Relaxed structures from a DFT study of the reaction SnCl3* → SnCl2* + Cl* (decomposition of an adsorbed fragment; the group's Cl moves to a surface Si atom that is three or more bonds from its site, and its Sn atom bonds to a surface Si atom that is three or more bonds from its site) at the two atoms of one dimer (Si-SnCl3 and Si-Cl) on otherwise clean Si(001)-2×1

They can include metastable forms and reference structures, such as a clean host or a free molecule. Learned potentials proposed many of the starting structures, and made any amorphous part.

A slab (Cl4H32Si112Sn), relaxed in r2SCAN+rVV10 with the first 64 atoms held:
149
Lattice="15.3748 0 0 0 15.3748 0 0 0 25" pbc="T T F"
H 1.922 0.789 6
H 5.766 0.789 6
H 9.609 0.789 6
H 13.453 0.789 6
H 1.922 3.055 6
H 5.766 3.055 6
H 9.609 3.055 6
H 13.453 3.055 6
H 1.922 4.633 6
H 5.766 4.633 6
H 9.609 4.633 6
H 13.453 4.633 6
H 1.922 6.899 6
H 5.766 6.899 6
H 9.609 6.899 6
H 13.453 6.899 6
H 1.922 8.476 6
H 5.766 8.476 6
H 9.609 8.476 6
H 13.453 8.476 6
H 1.922 10.742 6
H 5.766 10.742 6
H 9.609 10.742 6
H 13.453 10.742 6
H 1.922 12.32 6
H 5.766 12.32 6
H 9.609 12.32 6
H 13.453 12.32 6
H 1.922 14.586 6
H 5.766 14.586 6
H 9.609 14.586 6
H 13.453 14.586 6
Si 1.922 1.922 6.968
Si 5.766 1.922 6.968
Si 9.609 1.922 6.968
Si 13.453 1.922 6.968
Si 1.922 5.766 6.968
Si 5.766 5.766 6.968
Si 9.609 5.766 6.968
Si 13.453 5.766 6.968
Si 1.922 9.609 6.968
Si 5.766 9.609 6.968
Si 9.609 9.609 6.968
Si 13.453 9.609 6.968
Si 1.922 13.453 6.968
Si 5.766 13.453 6.968
Si 9.609 13.453 6.968
Si 13.453 13.453 6.968
Si 0 1.922 8.327
Si 3.844 1.922 8.327
Si 7.687 1.922 8.327
Si 11.531 1.922 8.327
Si 0 5.766 8.327
Si 3.844 5.766 8.327
Si 7.687 5.766 8.327
Si 11.531 5.766 8.327
Si 0 9.609 8.327
Si 3.844 9.609 8.327
Si 7.687 9.609 8.327
Si 11.531 9.609 8.327
Si 0 13.453 8.327
Si 3.844 13.453 8.327
Si 7.687 13.453 8.327
Si 11.531 13.453 8.327
Si 3.867 -0.001 9.694
Si 11.54 -0.001 9.692
Si 15.306 -0.001 9.687
Si 7.671 3.843 9.679
Si 11.563 3.843 9.683
Si 15.347 3.844 9.687
Si 3.903 3.851 9.693
Si 3.886 7.686 9.676
Si 7.642 7.688 9.676
Si 11.551 7.683 9.671
Si 15.317 7.687 9.677
Si 3.903 11.526 9.692
Si 7.676 11.536 9.681
Si 11.577 11.537 9.673
Si 15.354 11.53 9.69
Si 7.634 15.373 9.687
Si 1.912 7.687 10.915
Si 9.597 7.69 10.932
Si 9.635 11.544 10.948
Si 1.889 15.37 10.945
Si 1.937 3.842 10.957
Si 9.615 3.857 10.966
Si 1.943 11.526 10.965
Si 9.579 15.362 10.965
Si 5.803 3.842 11.14
Si 13.457 3.822 11.121
Si 5.761 7.69 11.136
Si 13.43 7.689 11.123
Si 5.8 11.54 11.134
Si 13.463 11.553 11.12
Si 13.421 15.368 11.15
Si 5.75 15.367 11.152
Si 9.656 9.609 12.226
Si 1.928 1.914 12.287
Si 9.605 1.923 12.271
Si 1.974 5.796 12.271
Si 9.607 5.788 12.277
Si 1.987 9.57 12.286
Si 9.6 13.448 12.302
Si 1.929 13.455 12.295
Si 13.37 5.748 12.498
Si 5.807 5.765 12.543
Si 5.817 9.618 12.529
Si 13.365 9.628 12.498
Si 5.792 1.921 12.551
Si 13.43 1.918 12.556
Si 5.808 13.446 12.568
Si 13.419 13.448 12.566
Si 0.018 5.725 13.73
Si 7.873 9.581 13.714
Si 0.014 9.66 13.729
Si 0.09 1.804 13.81
Si 7.808 1.811 13.822
Si 3.763 2.017 13.801
Si 11.405 2.006 13.809
Si 3.781 5.679 13.783
Si 11.38 5.704 13.792
Si 7.809 5.873 13.839
Si 3.801 9.689 13.796
Si 11.384 9.711 13.794
Si 3.771 13.347 13.808
Si 11.409 13.296 13.849
Si 7.828 13.492 13.84
Si 0.085 13.568 13.812
Si 1.072 3.793 14.524
Si 0.916 7.696 14.491
Si 1.073 11.584 14.528
Si 10.532 15.336 14.541
Si 8.709 3.838 14.553
Si 2.883 15.367 14.55
Si 3.26 7.681 14.903
Si 10.89 7.707 14.93
Si 8.544 11.496 14.895
Si 8.462 7.766 15.131
Si 0.652 -0.001 15.248
Si 3.277 3.856 15.237
Si 10.926 3.854 15.228
Si 3.277 11.512 15.244
Si 8.314 15.354 15.249
Si 10.935 11.49 15.328
Cl 11.912 7.658 16.74
Cl 7.477 11.247 16.782
Cl 3.584 7.642 16.951
Sn 7.23 8.514 17.486
Cl 9.208 8.643 18.809

A slab (Cl4H32Si112Sn), relaxed in r2SCAN+rVV10 with the first 64 atoms held:
149
Lattice="15.3748 0 0 0 15.3748 0 0 0 25" pbc="T T F"
H 1.922 0.789 6
H 5.766 0.789 6
H 9.609 0.789 6
H 13.453 0.789 6
H 1.922 3.055 6
H 5.766 3.055 6
H 9.609 3.055 6
H 13.453 3.055 6
H 1.922 4.633 6
H 5.766 4.633 6
H 9.609 4.633 6
H 13.453 4.633 6
H 1.922 6.899 6
H 5.766 6.899 6
H 9.609 6.899 6
H 13.453 6.899 6
H 1.922 8.476 6
H 5.766 8.476 6
H 9.609 8.476 6
H 13.453 8.476 6
H 1.922 10.742 6
H 5.766 10.742 6
H 9.609 10.742 6
H 13.453 10.742 6
H 1.922 12.32 6
H 5.766 12.32 6
H 9.609 12.32 6
H 13.453 12.32 6
H 1.922 14.586 6
H 5.766 14.586 6
H 9.609 14.586 6
H 13.453 14.586 6
Si 1.922 1.922 6.968
Si 5.766 1.922 6.968
Si 9.609 1.922 6.968
Si 13.453 1.922 6.968
Si 1.922 5.766 6.968
Si 5.766 5.766 6.968
Si 9.609 5.766 6.968
Si 13.453 5.766 6.968
Si 1.922 9.609 6.968
Si 5.766 9.609 6.968
Si 9.609 9.609 6.968
Si 13.453 9.609 6.968
Si 1.922 13.453 6.968
Si 5.766 13.453 6.968
Si 9.609 13.453 6.968
Si 13.453 13.453 6.968
Si 0 1.922 8.327
Si 3.844 1.922 8.327
Si 7.687 1.922 8.327
Si 11.531 1.922 8.327
Si 0 5.766 8.327
Si 3.844 5.766 8.327
Si 7.687 5.766 8.327
Si 11.531 5.766 8.327
Si 0 9.609 8.327
Si 3.844 9.609 8.327
Si 7.687 9.609 8.327
Si 11.531 9.609 8.327
Si 0 13.453 8.327
Si 3.844 13.453 8.327
Si 7.687 13.453 8.327
Si 11.531 13.453 8.327
Si 3.876 0.005 9.684
Si 11.564 -0.001 9.698
Si 15.337 0.002 9.671
Si 3.873 3.839 9.669
Si 7.646 3.845 9.675
Si 11.585 3.838 9.69
Si 15.356 3.841 9.69
Si 3.851 7.692 9.679
Si 7.633 7.69 9.689
Si 11.571 7.691 9.681
Si 15.341 7.687 9.666
Si 3.882 11.528 9.681
Si 7.64 11.531 9.679
Si 11.572 11.528 9.696
Si 15.351 11.535 9.685
Si 7.658 15.367 9.709
Si 1.91 0.009 10.938
Si 9.607 3.822 10.931
Si 9.607 7.679 10.941
Si 9.594 11.5 10.947
Si 1.941 3.862 10.961
Si 1.897 7.688 10.954
Si 1.933 11.523 10.954
Si 9.62 15.363 11.006
Si 5.758 0.018 11.146
Si 13.463 0.017 11.126
Si 5.753 3.841 11.104
Si 13.477 3.842 11.147
Si 5.729 7.703 11.12
Si 13.466 7.683 11.108
Si 5.765 11.517 11.137
Si 13.469 11.537 11.143
Si 9.682 5.748 12.234
Si 1.923 1.926 12.266
Si 9.612 1.936 12.315
Si 1.948 5.776 12.293
Si 1.92 9.609 12.278
Si 9.545 9.59 12.291
Si 9.609 13.386 12.321
Si 1.922 13.462 12.255
Si 5.703 5.765 12.477
Si 13.526 5.778 12.526
Si 13.519 9.597 12.514
Si 5.71 13.456 12.519
Si 13.507 13.476 12.534
Si 5.747 1.949 12.552
Si 13.478 1.919 12.56
Si 5.709 9.602 12.56
Si 7.783 5.772 13.588
Si 11.485 5.783 13.733
Si 11.463 9.558 13.697
Si 0.131 1.83 13.815
Si 11.432 1.898 13.792
Si 3.73 2.055 13.81
Si 7.76 2.055 13.844
Si 3.729 5.745 13.818
Si 0.14 5.905 13.829
Si 0.125 9.469 13.832
Si 7.732 9.529 13.821
Si 3.686 9.66 13.802
Si 3.715 13.35 13.805
Si 7.718 13.435 13.779
Si 0.138 13.569 13.809
Si 11.506 13.597 13.822
Si 2.862 0.018 14.54
Si 1.016 3.873 14.536
Si 0.993 11.513 14.521
Si 8.69 0.038 14.56
Si 10.721 11.568 14.555
Si 10.861 3.872 14.949
Si 3.061 7.708 14.977
Si 10.767 7.669 14.953
Si 8.364 11.506 14.956
Si 8.464 3.968 15.059
Si 8.373 7.596 15.055
Si 10.913 0.049 15.194
Si 3.245 3.887 15.238
Si 3.211 11.515 15.225
Si 0.643 0.011 15.269
Si 0.641 7.685 15.328
Sn 6.842 5.735 16.253
Cl 11.662 3.867 16.865
Cl 3.959 7.806 16.878
Cl 11.591 7.756 16.852
Cl 7.924 11.519 16.975

A slab (Cl4H32Si112Sn), relaxed in r2SCAN+rVV10 with the first 64 atoms held:
149
Lattice="15.3748 0 0 0 15.3748 0 0 0 25" pbc="T T F"
H 1.922 0.789 6
H 5.766 0.789 6
H 9.609 0.789 6
H 13.453 0.789 6
H 1.922 3.055 6
H 5.766 3.055 6
H 9.609 3.055 6
H 13.453 3.055 6
H 1.922 4.633 6
H 5.766 4.633 6
H 9.609 4.633 6
H 13.453 4.633 6
H 1.922 6.899 6
H 5.766 6.899 6
H 9.609 6.899 6
H 13.453 6.899 6
H 1.922 8.476 6
H 5.766 8.476 6
H 9.609 8.476 6
H 13.453 8.476 6
H 1.922 10.742 6
H 5.766 10.742 6
H 9.609 10.742 6
H 13.453 10.742 6
H 1.922 12.32 6
H 5.766 12.32 6
H 9.609 12.32 6
H 13.453 12.32 6
H 1.922 14.586 6
H 5.766 14.586 6
H 9.609 14.586 6
H 13.453 14.586 6
Si 1.922 1.922 6.968
Si 5.766 1.922 6.968
Si 9.609 1.922 6.968
Si 13.453 1.922 6.968
Si 1.922 5.766 6.968
Si 5.766 5.766 6.968
Si 9.609 5.766 6.968
Si 13.453 5.766 6.968
Si 1.922 9.609 6.968
Si 5.766 9.609 6.968
Si 9.609 9.609 6.968
Si 13.453 9.609 6.968
Si 1.922 13.453 6.968
Si 5.766 13.453 6.968
Si 9.609 13.453 6.968
Si 13.453 13.453 6.968
Si 0 1.922 8.327
Si 3.844 1.922 8.327
Si 7.687 1.922 8.327
Si 11.531 1.922 8.327
Si 0 5.766 8.327
Si 3.844 5.766 8.327
Si 7.687 5.766 8.327
Si 11.531 5.766 8.327
Si 0 9.609 8.327
Si 3.844 9.609 8.327
Si 7.687 9.609 8.327
Si 11.531 9.609 8.327
Si 0 13.453 8.327
Si 3.844 13.453 8.327
Si 7.687 13.453 8.327
Si 11.531 13.453 8.327
Si 3.874 0.004 9.684
Si 11.547 0 9.7
Si 15.335 0.002 9.67
Si 3.881 3.838 9.673
Si 7.653 3.844 9.68
Si 11.594 3.842 9.683
Si 15.365 3.842 9.688
Si 3.85 7.692 9.675
Si 7.637 7.694 9.695
Si 11.57 7.693 9.684
Si 15.338 7.686 9.669
Si 3.888 11.529 9.684
Si 7.642 11.53 9.681
Si 11.576 11.525 9.691
Si 15.36 11.533 9.682
Si 7.641 15.37 9.703
Si 1.907 0.009 10.936
Si 9.626 3.837 10.927
Si 9.603 11.509 10.942
Si 9.593 0.007 11.003
Si 1.947 3.861 10.963
Si 1.896 7.687 10.953
Si 9.613 7.693 10.957
Si 1.938 11.524 10.956
Si 13.45 0.013 11.116
Si 5.76 3.829 11.115
Si 13.483 3.846 11.138
Si 5.725 7.698 11.115
Si 13.461 7.677 11.114
Si 5.77 11.521 11.147
Si 13.475 11.524 11.13
Si 5.748 0.014 11.153
Si 9.677 5.755 12.238
Si 1.923 1.923 12.267
Si 9.562 1.959 12.31
Si 1.947 5.776 12.294
Si 1.919 9.608 12.277
Si 9.539 9.615 12.311
Si 9.55 13.404 12.298
Si 1.92 13.463 12.256
Si 13.492 1.917 12.541
Si 5.7 5.762 12.474
Si 13.519 5.77 12.534
Si 13.518 9.594 12.519
Si 5.727 13.457 12.538
Si 13.523 13.464 12.508
Si 5.761 1.937 12.57
Si 5.701 9.593 12.553
Si 7.775 5.757 13.586
Si 11.474 5.764 13.745
Si 11.471 9.53 13.725
Si 0.131 1.824 13.817
Si 3.733 2.044 13.81
Si 11.444 1.968 13.762
Si 3.728 5.743 13.82
Si 0.137 5.899 13.828
Si 0.125 9.463 13.833
Si 7.71 9.512 13.827
Si 3.683 9.654 13.802
Si 3.717 13.355 13.802
Si 7.736 13.497 13.808
Si 11.507 13.474 13.765
Si 0.136 13.565 13.809
Si 7.782 1.951 13.863
Si 2.849 0.015 14.543
Si 10.434 0.019 14.535
Si 1.016 3.867 14.536
Si 0.991 11.509 14.52
Si 10.627 11.505 14.544
Si 8.391 3.928 15.042
Si 10.781 3.881 14.972
Si 10.746 7.643 14.962
Si 3.057 7.705 14.982
Si 8.265 11.509 14.952
Si 8.353 7.579 15.059
Si 8.242 0.005 15.171
Si 3.243 3.88 15.231
Si 3.208 11.516 15.215
Si 0.626 0.006 15.277
Si 0.637 7.679 15.327
Sn 6.825 5.724 16.256
Cl 11.596 3.838 16.88
Cl 11.57 7.741 16.861
Cl 3.944 7.811 16.886
Cl 7.855 11.504 16.977

A slab (Cl4H32Si112Sn), relaxed in r2SCAN+rVV10 with the first 64 atoms held:
149
Lattice="15.3748 0 0 0 15.3748 0 0 0 25" pbc="T T F"
H 1.922 0.789 6
H 5.766 0.789 6
H 9.609 0.789 6
H 13.453 0.789 6
H 1.922 3.055 6
H 5.766 3.055 6
H 9.609 3.055 6
H 13.453 3.055 6
H 1.922 4.633 6
H 5.766 4.633 6
H 9.609 4.633 6
H 13.453 4.633 6
H 1.922 6.899 6
H 5.766 6.899 6
H 9.609 6.899 6
H 13.453 6.899 6
H 1.922 8.476 6
H 5.766 8.476 6
H 9.609 8.476 6
H 13.453 8.476 6
H 1.922 10.742 6
H 5.766 10.742 6
H 9.609 10.742 6
H 13.453 10.742 6
H 1.922 12.32 6
H 5.766 12.32 6
H 9.609 12.32 6
H 13.453 12.32 6
H 1.922 14.586 6
H 5.766 14.586 6
H 9.609 14.586 6
H 13.453 14.586 6
Si 1.922 1.922 6.968
Si 5.766 1.922 6.968
Si 9.609 1.922 6.968
Si 13.453 1.922 6.968
Si 1.922 5.766 6.968
Si 5.766 5.766 6.968
Si 9.609 5.766 6.968
Si 13.453 5.766 6.968
Si 1.922 9.609 6.968
Si 5.766 9.609 6.968
Si 9.609 9.609 6.968
Si 13.453 9.609 6.968
Si 1.922 13.453 6.968
Si 5.766 13.453 6.968
Si 9.609 13.453 6.968
Si 13.453 13.453 6.968
Si 0 1.922 8.327
Si 3.844 1.922 8.327
Si 7.687 1.922 8.327
Si 11.531 1.922 8.327
Si 0 5.766 8.327
Si 3.844 5.766 8.327
Si 7.687 5.766 8.327
Si 11.531 5.766 8.327
Si 0 9.609 8.327
Si 3.844 9.609 8.327
Si 7.687 9.609 8.327
Si 11.531 9.609 8.327
Si 0 13.453 8.327
Si 3.844 13.453 8.327
Si 7.687 13.453 8.327
Si 11.531 13.453 8.327
Si 3.864 -0.001 9.695
Si 15.315 0.003 9.68
Si 3.896 3.845 9.689
Si 7.66 3.846 9.695
Si 11.566 3.848 9.697
Si 15.345 3.839 9.682
Si 3.873 7.683 9.678
Si 7.636 7.687 9.681
Si 11.571 7.677 9.671
Si 15.345 7.684 9.68
Si 3.891 11.537 9.679
Si 7.655 11.532 9.68
Si 11.591 11.541 9.67
Si 15.363 11.537 9.677
Si 7.629 15.372 9.692
Si 11.537 15.37 9.7
Si 1.889 0.004 10.947
Si 1.932 3.835 10.943
Si 9.609 7.667 10.916
Si 9.633 11.545 10.914
Si 9.611 3.857 10.983
Si 1.921 7.689 10.953
Si 1.941 11.542 10.95
Si 9.57 15.354 10.982
Si 13.431 0.01 11.139
Si 13.465 3.832 11.136
Si 5.748 7.68 11.134
Si 13.457 7.673 11.116
Si 5.771 11.541 11.135
Si 13.481 11.548 11.116
Si 5.784 3.85 11.157
Si 5.748 15.368 11.159
Si 9.681 9.607 12.172
Si 1.922 1.921 12.278
Si 9.601 1.917 12.297
Si 1.972 5.757 12.265
Si 9.6 5.796 12.31
Si 1.996 9.617 12.272
Si 9.552 13.413 12.307
Si 1.918 13.463 12.279
Si 13.426 5.756 12.532
Si 5.729 9.61 12.513
Si 13.479 9.612 12.485
Si 13.475 13.462 12.537
Si 5.765 1.922 12.56
Si 13.455 1.922 12.569
Si 5.735 5.775 12.574
Si 5.772 13.445 12.578
Si 7.839 9.61 13.569
Si 11.463 9.609 13.71
Si 0.112 1.801 13.827
Si 7.786 1.819 13.832
Si 3.74 2.026 13.812
Si 11.423 2.03 13.83
Si 0.087 5.742 13.763
Si 3.709 5.75 13.834
Si 11.405 5.703 13.802
Si 0.105 9.622 13.755
Si 3.739 9.625 13.84
Si 3.738 13.355 13.809
Si 11.431 13.425 13.754
Si 0.109 13.584 13.826
Si 7.755 5.838 13.854
Si 7.783 13.484 13.888
Si 1.081 3.788 14.543
Si 1.142 7.679 14.506
Si 1.073 11.59 14.527
Si 2.859 0.003 14.551
Si 10.489 0.025 14.564
Si 8.708 3.83 14.579
Si 10.867 7.695 14.931
Si 10.798 11.499 14.943
Si 8.463 7.821 14.971
Si 8.398 11.426 14.954
Si 3.282 3.866 15.247
Si 10.926 3.869 15.247
Si 3.32 7.688 15.162
Si 3.267 11.513 15.226
Si 0.634 0.004 15.29
Si 8.281 15.362 15.269
Cl 11.623 7.727 16.862
Sn 7.886 9.616 16.878
Cl 11.57 11.52 16.867
Cl 5.562 9.553 17.291
Cl 8.813 9.615 19.033
